Relaxed structures from a DFT study of interstitial H in amorphous In-Ga oxide (In:Ga = 3:1)

They can include metastable forms and reference structures, such as a clean host or a free molecule. Learned potentials proposed many of the starting structures, and made any amorphous part.

A periodic cell (Ga18HIn54O108, charge -1), relaxed in HSE06:
181
Lattice="13.2832 0 0 0 13.2832 0 0 0 13.2832" pbc="T T T"
O 13 0.258 0.031
In 11.008 1.976 0.055
O 7.099 4.735 0.114
O 4.143 4.79 0.196
O 13.069 5.212 0.247
O 10.205 11.408 0.235
O 7.819 12.358 0.194
O 5.074 2.298 0.321
O 5.671 7.529 0.305
O 12.811 10.973 0.278
In 0.692 3.186 0.395
O 5.054 12.692 0.891
In 12.293 7.13 0.973
In 9.298 5.415 1.235
Ga 9.299 12.705 1.23
Ga 11.372 10.111 1.31
In 3.581 1.21 1.433
O 2.08 12.997 1.385
O 3.057 8.822 1.485
Ga 8.308 8.791 1.518
O 10.415 0.772 1.642
O 12.261 2.777 1.558
O 7.414 1.481 1.698
In 6.591 3.359 1.684
O 6.788 9.763 1.749
In 2.899 11.058 1.839
O 2.161 3.011 1.964
O 8.256 7.041 2.015
In 0.077 12.551 1.986
In 5.13 8.489 2.118
In 3.354 4.826 2.156
In 6.348 11.699 2.26
O 12.251 8.702 2.397
O 9.725 9.534 2.446
O 1.579 5.819 2.484
O 10.981 6.141 2.502
O 11.687 11.444 2.733
O 8.192 4.423 2.834
O 1.168 10.955 2.844
O 4.985 3.744 2.894
O 4.159 6.666 2.924
O 4.59 10.616 2.904
O 8.551 12.244 2.896
In 2.186 7.685 3.046
In 11.487 1.771 3.198
H 0.823 4.785 3.425
O 3.368 1.134 3.469
O 13.213 0.721 3.643
In 7.836 0.849 3.698
In 10.671 7.961 3.702
O 6.053 13.05 3.807
In 7.553 6.218 3.852
O 6.26 7.926 3.94
In 1.696 2.4 4.012
O 0.32 4.096 3.981
In 11.566 4.771 3.969
In 13.189 9.967 4.042
In 10.055 11.231 4.016
O 9.75 1.679 4.314
O 0.699 8.055 4.398
O 3.601 8.672 4.481
Ga 4.454 0.189 4.56
O 7.051 2.505 4.745
Ga 4.644 7.081 4.719
Ga 4.477 10.279 4.812
O 8.861 7.721 4.865
O 11.323 9.597 4.925
In 5.153 3.5 4.96
In 8.902 3.495 4.959
O 5.732 5.586 5.027
O 6.321 10.39 5.055
O 11.524 6.582 5.235
Ga 7.375 8.854 5.285
O 3.747 11.948 5.279
O 3.089 3.639 5.394
O 8.797 10.37 5.537
O 8.354 5.318 5.645
O 0.442 11.251 5.656
O 11.002 12.411 5.663
In 13.144 0.008 5.798
O 8.143 0.172 5.91
O 1.511 1.41 5.859
O 4.706 1.498 5.87
In 0.146 7.096 6.123
O 11.94 1.828 6.21
O 3.434 6.75 6.232
In 7.323 11.636 6.396
In 10.083 0.849 6.47
In 9.793 6.571 6.642
O 0.686 5.157 6.742
O 6.505 7.927 6.714
Ga 3.066 1.825 6.783
In 12.399 3.72 6.837
O 4.307 9.8 6.762
In 10.529 10.207 6.758
In 6.757 1.59 6.858
O 6.04 3.669 7.015
In 6.48 5.784 7.006
Ga 3.128 8.397 7.049
O 1.334 8.693 7.008
O 8.854 2.522 7.058
In 2.813 4.943 7.097
Ga 0.69 10.44 7.266
O 10.675 4.775 7.402
In 3.955 11.854 7.375
O 5.9 12.791 7.363
O 10.268 8.316 7.666
O 13.209 12.791 7.926
O 3.201 0.411 8.001
O 3.119 3.128 8.112
O 12.725 7.004 8.146
O 12.332 10.069 8.106
O 7.435 10.444 8.131
O 8.206 6.007 8.231
O 9.94 11.527 8.237
O 2.089 11.1 8.254
In 5.797 9.191 8.355
In 9.049 4.019 8.529
O 4.822 5.513 8.454
O 13.016 3.722 8.848
Ga 11.736 8.384 8.794
O 6.373 1.685 8.92
O 3.763 8.332 8.858
Ga 0.142 5.57 9.04
O 10.841 0.825 9.122
In 5.387 3.497 9.099
In 11.686 12.11 9.13
In 1.575 13.165 9.115
O 2.023 5.411 9.246
O 4.785 11.112 9.253
Ga 8.584 11.041 9.412
In 5.941 13.011 9.521
O 7.264 4.322 9.905
O 6.82 8.138 9.866
O 7.99 12.719 9.937
In 12.119 2.217 10.026
In 2.049 3.295 9.981
Ga 7.379 6.329 9.986
In 3.863 6.543 9.999
In 2.949 10.232 9.991
O 0.867 1.573 10.107
O 9.91 3.184 10.267
In 9.167 1.03 10.514
O 11.509 8.446 10.555
O 4.063 3.353 10.704
O 12.836 5.774 10.775
O 2.35 12.281 10.786
O 9.251 10.29 10.908
O 1.39 9.346 10.969
O 12.299 11.536 10.976
O 5.712 6.257 11.167
O 8.786 6.253 11.16
O 5.313 13.279 11.454
O 4.247 9.443 11.556
In 8.264 3.941 11.728
O 2.955 6.902 11.784
In 9.871 8.009 11.784
In 6.185 8.579 11.825
O 7.856 1.896 11.885
In 12.83 9.543 11.859
O 6.577 10.607 11.912
O 10.581 0.459 11.974
O 12.334 2.928 11.977
O 1.852 4.009 12.049
In 11.493 4.855 12.088
In 1.157 6.029 12.126
In 4.731 11.498 12.287
Ga 8.353 10.821 12.434
Ga 3.703 3.193 12.497
Ga 11.718 12.297 12.563
In 1.676 13.019 12.558
In 2.552 8.802 12.695
O 2.526 1.696 12.889
In 6.505 0.769 13.039
Ga 5.582 5.802 12.952
O 8.361 8.927 12.958
O 10.566 6.404 13.104
O 0.62 7.88 13.098
O 2.826 11.033 13.066
O 9.852 3.81 13.178
O 11.274 8.857 13.18
